Relaxed structures from a DFT study of the etch step (*O)2Si(OH)2 + COF2(g) → (*O)2SiF(OH) + COF(OH)(g) (COF2 replacing OH) on α-quartz SiO2(0001) with 9.7 geminal silanols per nm²

They can include metastable forms and reference structures, such as a clean host or a free molecule. Learned potentials proposed many of the starting structures, and made any amorphous part.

A slab (H28O84Si35), relaxed in r2SCAN+rVV10 with the first 56 atoms held:
147
Lattice="12.8783 0 0 -6.4392 11.153 0 0 0 25" pbc="T T F"
O 4.898 0.035 6
H 0.004 0.703 6.009
O 0.299 1.628 6
H 8.283 2.296 6.009
O 8.578 3.221 6
H 3.683 3.89 6.009
O 3.978 4.815 6
H -0.916 5.483 6.009
O -0.621 6.408 6
H 7.363 7.076 6.009
O 7.658 8.001 6
H 2.764 8.669 6.009
O 3.058 9.595 6
H -1.836 10.263 6.009
H 6.634 0.006 6.192
H 2.035 1.599 6.192
H 10.314 3.192 6.192
H 5.714 4.786 6.192
H 1.115 6.379 6.192
H -3.484 7.972 6.192
H 4.794 9.565 6.192
O 7.541 0.274 6.441
O 2.942 1.867 6.441
O -1.658 3.46 6.441
O 6.621 5.053 6.441
O 2.022 6.647 6.441
O -2.578 8.24 6.441
O 5.701 9.833 6.441
Si 4.106 0.968 7.098
Si -0.493 2.562 7.098
Si 7.786 4.155 7.098
Si 3.187 5.748 7.098
Si -1.413 7.341 7.098
Si 6.866 8.935 7.098
Si 2.267 10.528 7.098
O 9.677 0.513 7.697
O 5.077 2.107 7.697
O 0.478 3.7 7.697
O 8.757 5.293 7.697
O 4.157 6.887 7.697
O -0.442 8.48 7.697
O -5.042 10.073 7.697
O -0.869 1.538 8.291
O 7.41 3.131 8.291
O 2.81 4.724 8.291
O -1.789 6.317 8.291
O 6.49 7.911 8.291
O 1.891 9.504 8.291
O -2.709 11.097 8.291
Si 10.744 0.739 8.89
Si 6.144 2.333 8.89
Si 1.545 3.926 8.89
Si -3.054 5.519 8.89
Si 5.225 7.113 8.89
Si 0.625 8.706 8.89
Si -3.974 10.299 8.89
O 6.616 0.913 9.484
O 2.017 2.506 9.484
O 10.296 4.099 9.485
O 5.697 5.693 9.484
O 1.098 7.286 9.484
O -3.502 8.879 9.485
O 4.777 10.472 9.485
O 10.066 1.574 10.095
O 5.466 3.168 10.095
O 0.867 4.761 10.095
O 9.146 6.354 10.095
O 4.547 7.947 10.095
O -0.053 9.54 10.095
O -4.652 11.134 10.095
Si 1.749 1.475 10.699
Si 10.028 3.068 10.699
Si 5.429 4.662 10.699
Si 0.829 6.255 10.699
Si -3.771 7.848 10.699
Si 4.509 9.442 10.699
Si -0.091 11.035 10.699
O 4.897 0.089 11.377
O 0.298 1.683 11.377
O 8.577 3.276 11.379
O 3.978 4.869 11.378
O -0.622 6.463 11.377
O 7.657 8.056 11.377
O 3.058 9.649 11.377
O 7.493 0.12 11.816
O 2.893 1.714 11.816
O -1.706 3.307 11.816
O 6.573 4.9 11.816
O 1.973 6.493 11.816
O -2.626 8.086 11.817
O 5.653 9.68 11.817
Si 4.191 1.034 12.484
Si -0.409 2.627 12.485
Si 7.87 4.22 12.485
Si 3.271 5.814 12.485
Si -1.329 7.407 12.485
Si 6.95 9 12.485
Si 2.351 10.593 12.485
O 9.86 0.535 12.987
O 5.261 2.129 12.987
O 0.662 3.722 12.988
O 8.94 5.316 12.988
O 4.34 6.909 12.987
O -0.259 8.502 12.988
O -4.858 10.095 12.988
O 3.74 0.208 13.799
O -0.86 1.801 13.799
O 7.418 3.396 13.8
O 2.82 4.988 13.799
O -1.778 6.58 13.799
O 6.499 8.174 13.799
O 1.9 9.767 13.799
Si 10.768 0.895 14.283
Si 6.169 2.487 14.283
Si 1.571 4.08 14.283
Si -3.029 5.674 14.283
Si 5.249 7.268 14.283
Si 0.65 8.861 14.283
Si -3.948 10.454 14.283
O 6.911 1.237 14.993
O 2.313 2.831 14.993
O -2.291 4.424 14.996
O 5.988 6.018 14.995
O 1.391 7.61 14.994
O -3.208 9.204 14.995
O 5.068 10.799 14.997
H 6.502 0.37 15.184
H 1.904 1.963 15.183
H 10.179 3.555 15.182
H 5.578 5.151 15.185
H 0.981 6.743 15.184
H -3.616 8.335 15.182
H 4.659 9.93 15.184
H 0.612 0.002 15.285
O 1.566 0.199 15.29
H 8.888 1.597 15.282
O 9.842 1.794 15.287
H 4.288 3.185 15.282
O 5.242 3.382 15.29
H -0.308 4.78 15.285
O 0.645 4.977 15.291
H 7.972 6.378 15.286
O 8.926 6.575 15.288
H 3.37 7.969 15.283
O 4.323 8.166 15.289
H -1.229 9.561 15.284
O -0.275 9.758 15.29

A slab (CF2H28O85Si35), relaxed in r2SCAN+rVV10 with the first 56 atoms held:
151
Lattice="12.8783 0 0 -6.4392 11.153 0 0 0 25" pbc="T T F"
O 4.898 0.035 6
H 0.004 0.703 6.009
O 0.299 1.628 6
H 8.283 2.296 6.009
O 8.578 3.221 6
H 3.683 3.89 6.009
O 3.978 4.815 6
H -0.916 5.483 6.009
O -0.621 6.408 6
H 7.363 7.076 6.009
O 7.658 8.001 6
H 2.764 8.669 6.009
O 3.058 9.595 6
H -1.836 10.263 6.009
H 6.634 0.006 6.192
H 2.035 1.599 6.192
H 10.314 3.192 6.192
H 5.714 4.786 6.192
H 1.115 6.379 6.192
H -3.484 7.972 6.192
H 4.794 9.565 6.192
O 7.541 0.274 6.441
O 2.942 1.867 6.441
O -1.658 3.46 6.441
O 6.621 5.053 6.441
O 2.022 6.647 6.441
O -2.578 8.24 6.441
O 5.701 9.833 6.441
Si 4.106 0.968 7.098
Si -0.493 2.562 7.098
Si 7.786 4.155 7.098
Si 3.187 5.748 7.098
Si -1.413 7.341 7.098
Si 6.866 8.935 7.098
Si 2.267 10.528 7.098
O 9.677 0.513 7.697
O 5.077 2.107 7.697
O 0.478 3.7 7.697
O 8.757 5.293 7.697
O 4.157 6.887 7.697
O -0.442 8.48 7.697
O -5.042 10.073 7.697
O -0.869 1.538 8.291
O 7.41 3.131 8.291
O 2.81 4.724 8.291
O -1.789 6.317 8.291
O 6.49 7.911 8.291
O 1.891 9.504 8.291
O -2.709 11.097 8.291
Si 10.744 0.739 8.89
Si 6.144 2.333 8.89
Si 1.545 3.926 8.89
Si -3.054 5.519 8.89
Si 5.225 7.113 8.89
Si 0.625 8.706 8.89
Si -3.974 10.299 8.89
O 6.625 0.913 9.48
O 2.018 2.507 9.484
O 10.297 4.099 9.485
O 5.695 5.692 9.485
O 1.097 7.286 9.486
O -3.502 8.879 9.485
O 4.777 10.472 9.484
O 10.064 1.573 10.094
O 5.466 3.165 10.096
O 0.864 4.762 10.094
O 9.146 6.354 10.095
O 4.542 7.946 10.093
O -0.051 9.543 10.095
O -4.65 11.135 10.096
Si 1.75 1.477 10.7
Si 10.023 3.067 10.697
Si 5.425 4.66 10.699
Si 0.827 6.256 10.701
Si -3.772 7.848 10.7
Si 4.5 9.44 10.695
Si -0.088 11.039 10.696
O 4.899 0.104 11.364
O 0.296 1.684 11.373
O 8.569 3.274 11.368
O 3.972 4.865 11.375
O -0.622 6.471 11.382
O 7.652 8.056 11.373
O 3.047 9.649 11.367
O 7.491 0.122 11.819
O 2.892 1.718 11.819
O -1.715 3.301 11.82
O 6.567 4.898 11.818
O 1.972 6.49 11.819
O -2.632 8.086 11.821
O 5.639 9.672 11.819
Si 4.189 1.031 12.483
Si -0.413 2.624 12.482
Si 7.865 4.214 12.481
Si 3.267 5.805 12.487
Si -1.334 7.409 12.492
Si 6.938 8.992 12.482
Si 2.348 10.589 12.483
O 9.866 0.524 12.986
O 5.252 2.119 13.015
O 0.651 3.725 12.984
O 8.937 5.309 12.981
O 4.339 6.897 12.991
O -0.273 8.508 13.006
O -4.883 10.097 12.988
O 3.732 0.175 13.772
O -0.855 1.793 13.797
O 7.421 3.385 13.794
O 2.816 4.976 13.799
O -1.787 6.573 13.8
O 6.497 8.163 13.797
O 1.902 9.758 13.795
Si 10.774 0.884 14.28
Si 6.178 2.479 14.298
Si 1.561 4.077 14.28
Si -3.035 5.662 14.279
Si 5.248 7.257 14.285
Si 0.654 8.857 14.292
Si -3.947 10.425 14.269
O 6.933 1.232 14.998
O 2.283 2.818 14.996
O -2.292 4.411 14.987
O 5.989 6.012 15.002
O 1.401 7.6 14.985
O -3.22 9.171 14.979
O 5.081 10.789 14.993
H 6.505 0.389 15.243
H 1.865 1.952 15.155
H 10.179 3.543 15.176
H 5.586 5.138 15.184
H 0.989 6.735 15.178
H -3.632 8.304 15.168
H 4.67 9.921 15.179
O 1.574 0.155 15.311
H 8.892 1.581 15.279
O 9.847 1.777 15.289
O 5.277 3.398 15.307
H -0.316 4.788 15.273
O 0.639 4.98 15.286
H 7.959 6.353 15.279
O 8.914 6.55 15.29
H 3.37 7.966 15.278
O 4.324 8.16 15.289
H -1.2 9.588 15.334
O -0.242 9.75 15.325
H -5.823 11.122 15.283
H 4.342 3.144 15.387
O 4.206 0.684 16.69
C 3.313 0.497 17.433
F 2.512 1.415 17.917
F -3.471 10.494 17.945

A slab (CF2H28O85Si35), relaxed in r2SCAN+rVV10 with the first 56 atoms held:
151
Lattice="12.8783 0 0 -6.4392 11.153 0 0 0 25" pbc="T T F"
O 4.898 0.035 6
H 0.004 0.703 6.009
O 0.299 1.628 6
H 8.283 2.296 6.009
O 8.578 3.221 6
H 3.683 3.89 6.009
O 3.978 4.815 6
H -0.916 5.483 6.009
O -0.621 6.408 6
H 7.363 7.076 6.009
O 7.658 8.001 6
H 2.764 8.669 6.009
O 3.058 9.595 6
H -1.836 10.263 6.009
H 6.634 0.006 6.192
H 2.035 1.599 6.192
H 10.314 3.192 6.192
H 5.714 4.786 6.192
H 1.115 6.379 6.192
H -3.484 7.972 6.192
H 4.794 9.565 6.192
O 7.541 0.274 6.441
O 2.942 1.867 6.441
O -1.658 3.46 6.441
O 6.621 5.053 6.441
O 2.022 6.647 6.441
O -2.578 8.24 6.441
O 5.701 9.833 6.441
Si 4.106 0.968 7.098
Si -0.493 2.562 7.098
Si 7.786 4.155 7.098
Si 3.187 5.748 7.098
Si -1.413 7.341 7.098
Si 6.866 8.935 7.098
Si 2.267 10.528 7.098
O 9.677 0.513 7.697
O 5.077 2.107 7.697
O 0.478 3.7 7.697
O 8.757 5.293 7.697
O 4.157 6.887 7.697
O -0.442 8.48 7.697
O -5.042 10.073 7.697
O -0.869 1.538 8.291
O 7.41 3.131 8.291
O 2.81 4.724 8.291
O -1.789 6.317 8.291
O 6.49 7.911 8.291
O 1.891 9.504 8.291
O -2.709 11.097 8.291
Si 10.744 0.739 8.89
Si 6.144 2.333 8.89
Si 1.545 3.926 8.89
Si -3.054 5.519 8.89
Si 5.225 7.113 8.89
Si 0.625 8.706 8.89
Si -3.974 10.299 8.89
O 6.617 0.913 9.484
O 2.018 2.507 9.486
O 10.295 4.099 9.485
O 5.697 5.693 9.485
O 1.098 7.286 9.483
O -3.501 8.88 9.486
O 4.776 10.471 9.482
O 10.067 1.574 10.096
O 5.466 3.167 10.095
O 0.867 4.761 10.095
O 9.146 6.355 10.095
O 4.544 7.947 10.094
O -0.051 9.541 10.096
O -4.653 11.135 10.094
Si 1.749 1.475 10.7
Si 10.028 3.068 10.7
Si 5.428 4.662 10.699
Si 0.831 6.256 10.698
Si -3.772 7.848 10.699
Si 4.504 9.441 10.696
Si -0.089 11.035 10.7
O 4.898 0.089 11.377
O 0.298 1.684 11.379
O 8.576 3.273 11.378
O 3.978 4.87 11.378
O -0.621 6.466 11.375
O 7.654 8.056 11.375
O 3.053 9.65 11.374
O 7.493 0.122 11.818
O 2.893 1.711 11.818
O -1.706 3.307 11.817
O 6.574 4.898 11.816
O 1.975 6.495 11.815
O -2.63 8.085 11.82
O 5.647 9.68 11.814
Si 4.191 1.031 12.486
Si -0.409 2.627 12.487
Si 7.869 4.216 12.485
Si 3.272 5.815 12.485
Si -1.329 7.406 12.484
Si 6.944 9 12.481
Si 2.351 10.594 12.485
O 9.862 0.532 12.99
O 5.258 2.126 12.993
O 0.66 3.723 12.99
O 8.942 5.31 12.986
O 4.343 6.91 12.987
O -0.263 8.503 12.99
O -4.866 10.1 12.978
O 3.739 0.198 13.797
O -0.861 1.802 13.8
O 7.417 3.392 13.8
O 2.819 4.991 13.799
O -1.778 6.577 13.797
O 6.499 8.177 13.798
O 1.9 9.765 13.797
Si 10.77 0.894 14.286
Si 6.168 2.488 14.287
Si 1.571 4.082 14.284
Si -3.032 5.675 14.282
Si 5.25 7.27 14.284
Si 0.652 8.858 14.282
Si -3.962 10.459 14.273
O 6.909 1.239 15
O 2.314 2.834 14.995
O -2.304 4.431 15.013
O 5.993 6.02 14.993
O 1.391 7.608 14.993
O -3.248 9.195 14.997
O 5.069 10.8 15.002
H -3.648 8.304 15.105
H 6.5 0.372 15.193
H 1.904 1.967 15.188
H 10.17 3.557 15.188
H 5.581 5.155 15.19
H 0.982 6.741 15.186
H 4.66 9.933 15.196
O 1.571 0.213 15.285
H 8.889 1.597 15.285
O 9.842 1.797 15.287
H 4.289 3.191 15.288
O 5.243 3.387 15.292
H -0.306 4.782 15.295
O 0.647 4.98 15.293
H 7.972 6.393 15.296
O 8.924 6.598 15.269
H 3.368 7.967 15.283
O 4.321 8.167 15.287
H -1.224 9.563 15.274
O -0.272 9.756 15.292
H -5.815 11.148 15.333
F -2.337 8.409 17.645
F -2.7 10.502 17.586
C -3.281 9.326 17.701
O -4.427 9.131 17.855

A slab (CF2H28O85Si35), relaxed in r2SCAN+rVV10 with the first 56 atoms held:
151
Lattice="12.8783 0 0 -6.4392 11.153 0 0 0 25" pbc="T T F"
O 4.898 0.035 6
H 0.004 0.703 6.009
O 0.299 1.628 6
H 8.283 2.296 6.009
O 8.578 3.221 6
H 3.683 3.89 6.009
O 3.978 4.815 6
H -0.916 5.483 6.009
O -0.621 6.408 6
H 7.363 7.076 6.009
O 7.658 8.001 6
H 2.764 8.669 6.009
O 3.058 9.595 6
H -1.836 10.263 6.009
H 6.634 0.006 6.192
H 2.035 1.599 6.192
H 10.314 3.192 6.192
H 5.714 4.786 6.192
H 1.115 6.379 6.192
H -3.484 7.972 6.192
H 4.794 9.565 6.192
O 7.541 0.274 6.441
O 2.942 1.867 6.441
O -1.658 3.46 6.441
O 6.621 5.053 6.441
O 2.022 6.647 6.441
O -2.578 8.24 6.441
O 5.701 9.833 6.441
Si 4.106 0.968 7.098
Si -0.493 2.562 7.098
Si 7.786 4.155 7.098
Si 3.187 5.748 7.098
Si -1.413 7.341 7.098
Si 6.866 8.935 7.098
Si 2.267 10.528 7.098
O 9.677 0.513 7.697
O 5.077 2.107 7.697
O 0.478 3.7 7.697
O 8.757 5.293 7.697
O 4.157 6.887 7.697
O -0.442 8.48 7.697
O -5.042 10.073 7.697
O -0.869 1.538 8.291
O 7.41 3.131 8.291
O 2.81 4.724 8.291
O -1.789 6.317 8.291
O 6.49 7.911 8.291
O 1.891 9.504 8.291
O -2.709 11.097 8.291
Si 10.744 0.739 8.89
Si 6.144 2.333 8.89
Si 1.545 3.926 8.89
Si -3.054 5.519 8.89
Si 5.225 7.113 8.89
Si 0.625 8.706 8.89
Si -3.974 10.299 8.89
O 6.597 0.91 9.494
O 2.019 2.507 9.484
O 10.298 4.1 9.487
O 5.704 5.695 9.483
O 1.099 7.283 9.475
O -3.501 8.88 9.486
O 4.778 10.471 9.478
O 10.071 1.574 10.098
O 5.467 3.17 10.093
O 0.87 4.761 10.097
O 9.146 6.351 10.094
O 4.545 7.947 10.095
O -0.053 9.538 10.098
O -4.653 11.136 10.093
Si 1.754 1.477 10.7
Si 10.035 3.069 10.704
Si 5.431 4.663 10.696
Si 0.829 6.258 10.692
Si -3.77 7.845 10.697
Si 4.51 9.443 10.695
Si -0.101 11.03 10.711
O 4.895 0.067 11.415
O 0.308 1.692 11.385
O 8.582 3.273 11.38
O 3.978 4.879 11.366
O -0.622 6.466 11.367
O 7.65 8.042 11.364
O 3.061 9.656 11.375
O 7.493 0.124 11.815
O 2.903 1.714 11.812
O -1.699 3.307 11.822
O 6.572 4.893 11.819
O 1.975 6.508 11.806
O -2.629 8.079 11.818
O 5.657 9.683 11.808
Si 4.175 1.019 12.511
Si -0.4 2.63 12.496
Si 7.868 4.211 12.487
Si 3.274 5.827 12.469
Si -1.328 7.402 12.483
Si 6.955 8.996 12.469
Si 2.354 10.6 12.481
O 9.859 0.545 12.986
O 5.248 2.112 13.014
O 0.662 3.731 13.007
O 8.935 5.307 12.995
O 4.347 6.916 12.978
O -0.253 8.492 12.988
O -4.834 10.081 12.954
O 3.69 0.223 13.832
O -0.854 1.795 13.803
O 7.415 3.381 13.799
O 2.818 4.998 13.78
O -1.769 6.556 13.787
O 6.505 8.18 13.791
O 1.904 9.772 13.794
Si 10.774 0.89 14.281
Si 6.164 2.484 14.298
Si 1.558 4.13 14.297
Si -3.017 5.653 14.279
Si 5.257 7.27 14.274
Si 0.654 8.868 14.279
Si -3.935 10.366 14.278
O -3.079 9.12 14.87
O 6.901 1.243 15.027
O -2.267 4.402 14.98
O 6 6.02 14.983
O 1.4 7.627 15.004
O 5.069 10.781 14.978
O 2.289 2.898 15.06
H 6.497 0.368 15.196
H 10.203 3.537 15.186
H 5.591 5.152 15.174
H 0.979 6.766 15.202
H -3.498 8.283 15.154
H -1.236 9.56 15.237
H 4.656 9.914 15.166
H -5.884 10.959 15.216
H 8.899 1.588 15.293
O 9.853 1.78 15.3
H 4.287 3.223 15.28
O 5.244 3.399 15.296
H -0.336 4.827 15.265
O 0.619 5.024 15.292
H 7.994 6.374 15.288
O 8.953 6.542 15.308
H 3.374 7.967 15.273
O 4.329 8.161 15.285
O -0.282 9.764 15.276
O -4.928 10.98 15.408
H 1.841 2.469 15.807
O 1.158 1.813 17.404
F 2.938 0.527 17.694
C 1.656 0.793 17.73
F -5.408 10.933 18.265

A slab (CF2H28O85Si35), relaxed in r2SCAN+rVV10 with the first 56 atoms held:
151
Lattice="12.8783 0 0 -6.4392 11.153 0 0 0 25" pbc="T T F"
O 4.898 0.035 6
H 0.004 0.703 6.009
O 0.299 1.628 6
H 8.283 2.296 6.009
O 8.578 3.221 6
H 3.683 3.89 6.009
O 3.978 4.815 6
H -0.916 5.483 6.009
O -0.621 6.408 6
H 7.363 7.076 6.009
O 7.658 8.001 6
H 2.764 8.669 6.009
O 3.058 9.595 6
H -1.836 10.263 6.009
H 6.634 0.006 6.192
H 2.035 1.599 6.192
H 10.314 3.192 6.192
H 5.714 4.786 6.192
H 1.115 6.379 6.192
H -3.484 7.972 6.192
H 4.794 9.565 6.192
O 7.541 0.274 6.441
O 2.942 1.867 6.441
O -1.658 3.46 6.441
O 6.621 5.053 6.441
O 2.022 6.647 6.441
O -2.578 8.24 6.441
O 5.701 9.833 6.441
Si 4.106 0.968 7.098
Si -0.493 2.562 7.098
Si 7.786 4.155 7.098
Si 3.187 5.748 7.098
Si -1.413 7.341 7.098
Si 6.866 8.935 7.098
Si 2.267 10.528 7.098
O 9.677 0.513 7.697
O 5.077 2.107 7.697
O 0.478 3.7 7.697
O 8.757 5.293 7.697
O 4.157 6.887 7.697
O -0.442 8.48 7.697
O -5.042 10.073 7.697
O -0.869 1.538 8.291
O 7.41 3.131 8.291
O 2.81 4.724 8.291
O -1.789 6.317 8.291
O 6.49 7.911 8.291
O 1.891 9.504 8.291
O -2.709 11.097 8.291
Si 10.744 0.739 8.89
Si 6.144 2.333 8.89
Si 1.545 3.926 8.89
Si -3.054 5.519 8.89
Si 5.225 7.113 8.89
Si 0.625 8.706 8.89
Si -3.974 10.299 8.89
O 6.61 0.912 9.489
O 2.024 2.507 9.481
O 10.293 4.097 9.478
O 5.701 5.694 9.485
O 1.097 7.285 9.483
O -3.502 8.88 9.488
O 4.776 10.472 9.484
O 10.067 1.574 10.096
O 5.468 3.169 10.095
O 0.867 4.76 10.096
O 9.148 6.353 10.096
O 4.545 7.947 10.094
O -0.053 9.54 10.096
O -4.654 11.135 10.093
Si 1.75 1.478 10.695
Si 10.027 3.07 10.697
Si 5.431 4.663 10.699
Si 0.828 6.255 10.698
Si -3.77 7.846 10.701
Si 4.506 9.441 10.699
Si -0.094 11.033 10.703
O 4.895 0.08 11.388
O 0.299 1.697 11.367
O 8.576 3.275 11.376
O 3.979 4.874 11.373
O -0.624 6.462 11.374
O 7.653 8.05 11.374
O 3.056 9.649 11.377
O 7.491 0.118 11.819
O 2.892 1.709 11.816
O -1.707 3.319 11.81
O 6.574 4.899 11.819
O 1.972 6.495 11.815
O -2.63 8.081 11.823
O 5.652 9.677 11.816
Si 4.184 1.028 12.49
Si -0.411 2.636 12.477
Si 7.87 4.216 12.487
Si 3.272 5.817 12.48
Si -1.331 7.398 12.488
Si 6.948 8.993 12.481
Si 2.349 10.591 12.487
O 9.858 0.53 12.993
O 5.255 2.122 12.993
O 0.655 3.731 12.991
O 8.942 5.305 12.998
O 4.34 6.914 12.984
O -0.263 8.496 12.992
O -4.856 10.086 12.982
O 3.724 0.209 13.809
O -0.864 1.796 13.777
O 7.417 3.385 13.798
O 2.825 4.99 13.795
O -1.777 6.569 13.801
O 6.5 8.171 13.799
O 1.897 9.762 13.799
Si 10.772 0.898 14.284
Si 6.168 2.481 14.285
Si 1.577 4.081 14.279
Si -3.025 5.663 14.292
Si 5.248 7.266 14.281
Si 0.649 8.854 14.284
Si -3.959 10.443 14.284
O 6.907 1.231 14.998
O 2.328 2.815 14.957
O -2.294 4.418 15.018
O 5.985 6.014 14.992
O 1.391 7.608 14.998
O -3.219 9.205 15.013
O 5.089 10.798 14.983
H 1.892 1.959 15.126
H 6.5 0.362 15.183
H 10.181 3.548 15.21
H 5.576 5.146 15.18
H 0.987 6.735 15.183
H -3.617 8.327 15.185
H 4.679 9.933 15.18
H -5.878 11.14 15.181
O 1.517 0.169 15.283
H 8.88 1.58 15.264
O 9.833 1.774 15.295
H 4.289 3.184 15.274
O 5.243 3.379 15.292
O 0.679 4.985 15.302
H 7.976 6.377 15.284
O 8.929 6.575 15.29
H 3.371 7.972 15.283
O 4.326 8.165 15.29
H -1.23 9.557 15.285
O -0.276 9.754 15.291
H -0.257 4.732 15.382
O -0.247 2.251 16.662
C 0.319 1.597 17.459
F -0.095 0.454 17.949
F 1.467 1.892 18.022

A slab (FH27O83Si35), relaxed in r2SCAN+rVV10 with the first 56 atoms held:
146
Lattice="12.8783 0 0 -6.4392 11.153 0 0 0 25" pbc="T T F"
O 4.898 0.035 6
H 0.004 0.703 6.009
O 0.299 1.628 6
H 8.283 2.296 6.009
O 8.578 3.221 6
H 3.683 3.89 6.009
O 3.978 4.815 6
H -0.916 5.483 6.009
O -0.621 6.408 6
H 7.363 7.076 6.009
O 7.658 8.001 6
H 2.764 8.669 6.009
O 3.058 9.595 6
H -1.836 10.263 6.009
H 6.634 0.006 6.192
H 2.035 1.599 6.192
H 10.314 3.192 6.192
H 5.714 4.786 6.192
H 1.115 6.379 6.192
H -3.484 7.972 6.192
H 4.794 9.565 6.192
O 7.541 0.274 6.441
O 2.942 1.867 6.441
O -1.658 3.46 6.441
O 6.621 5.053 6.441
O 2.022 6.647 6.441
O -2.578 8.24 6.441
O 5.701 9.833 6.441
Si 4.106 0.968 7.098
Si -0.493 2.562 7.098
Si 7.786 4.155 7.098
Si 3.187 5.748 7.098
Si -1.413 7.341 7.098
Si 6.866 8.935 7.098
Si 2.267 10.528 7.098
O 9.677 0.513 7.697
O 5.077 2.107 7.697
O 0.478 3.7 7.697
O 8.757 5.293 7.697
O 4.157 6.887 7.697
O -0.442 8.48 7.697
O -5.042 10.073 7.697
O -0.869 1.538 8.291
O 7.41 3.131 8.291
O 2.81 4.724 8.291
O -1.789 6.317 8.291
O 6.49 7.911 8.291
O 1.891 9.504 8.291
O -2.709 11.097 8.291
Si 10.744 0.739 8.89
Si 6.144 2.333 8.89
Si 1.545 3.926 8.89
Si -3.054 5.519 8.89
Si 5.225 7.113 8.89
Si 0.625 8.706 8.89
Si -3.974 10.299 8.89
O 6.615 0.914 9.489
O 2.027 2.51 9.489
O 10.296 4.098 9.481
O 5.702 5.693 9.48
O 1.081 7.284 9.493
O -3.499 8.879 9.482
O 4.778 10.469 9.477
O 10.066 1.573 10.096
O 5.472 3.169 10.098
O 0.86 4.762 10.094
O 9.151 6.355 10.097
O 4.537 7.943 10.091
O -0.049 9.543 10.097
O -4.649 11.135 10.095
Si 1.753 1.476 10.698
Si 10.032 3.069 10.699
Si 5.439 4.666 10.698
Si 0.819 6.252 10.709
Si -3.766 7.85 10.699
Si 4.496 9.438 10.688
Si -0.089 11.035 10.703
O 4.898 0.082 11.383
O 0.3 1.681 11.368
O 8.585 3.281 11.382
O 3.988 4.875 11.376
O -0.621 6.458 11.415
O 7.657 8.061 11.367
O 3.043 9.655 11.354
O 7.489 0.122 11.827
O 2.893 1.703 11.826
O -1.695 3.305 11.807
O 6.586 4.91 11.81
O 1.975 6.492 11.814
O -2.624 8.096 11.816
O 5.632 9.669 11.812
Si 4.191 1.022 12.49
Si -0.402 2.624 12.479
Si 7.883 4.235 12.488
Si 3.277 5.819 12.48
Si -1.345 7.404 12.513
Si 6.931 8.989 12.472
Si 2.353 10.59 12.479
O 9.867 0.523 12.989
O 5.258 2.103 13.015
O 0.681 3.709 12.976
O 8.956 5.325 12.993
O 4.334 6.925 12.983
O -0.28 8.509 13.022
O -4.897 10.119 12.957
O 3.72 0.173 13.796
O -0.842 1.779 13.783
O 7.418 3.4 13.791
O 2.834 4.986 13.792
O -1.824 6.619 13.838
O 6.503 8.164 13.788
O 1.917 9.745 13.786
Si 10.79 0.874 14.277
Si 6.184 2.487 14.293
Si 1.58 4.086 14.273
Si -3.003 5.605 14.312
Si 5.253 7.262 14.28
Si 0.679 8.838 14.286
Si -4.031 10.511 14.251
O -2.116 4.341 14.832
O 6.948 1.248 15.001
O 2.322 2.841 14.998
O 5.971 6.001 14.98
O 1.406 7.578 14.983
F -3.461 9.228 14.983
O 5.108 10.777 14.975
H 6.55 0.381 15.206
H 1.883 1.997 15.213
H 10.34 3.523 15.157
H -0.317 4.778 15.221
H 5.56 5.137 15.179
H 0.996 6.705 15.162
H 4.7 9.911 15.179
H 0.555 0.024 15.291
O 1.51 0.234 15.28
H 8.923 1.596 15.293
O 9.883 1.757 15.307
H 4.295 3.177 15.285
O 5.25 3.369 15.305
O 0.64 4.98 15.266
H 7.996 6.241 15.349
H 3.388 7.968 15.297
O 4.34 8.17 15.291
O -0.185 9.762 15.334
O 8.953 6.198 15.489
H -1.11 9.519 15.457
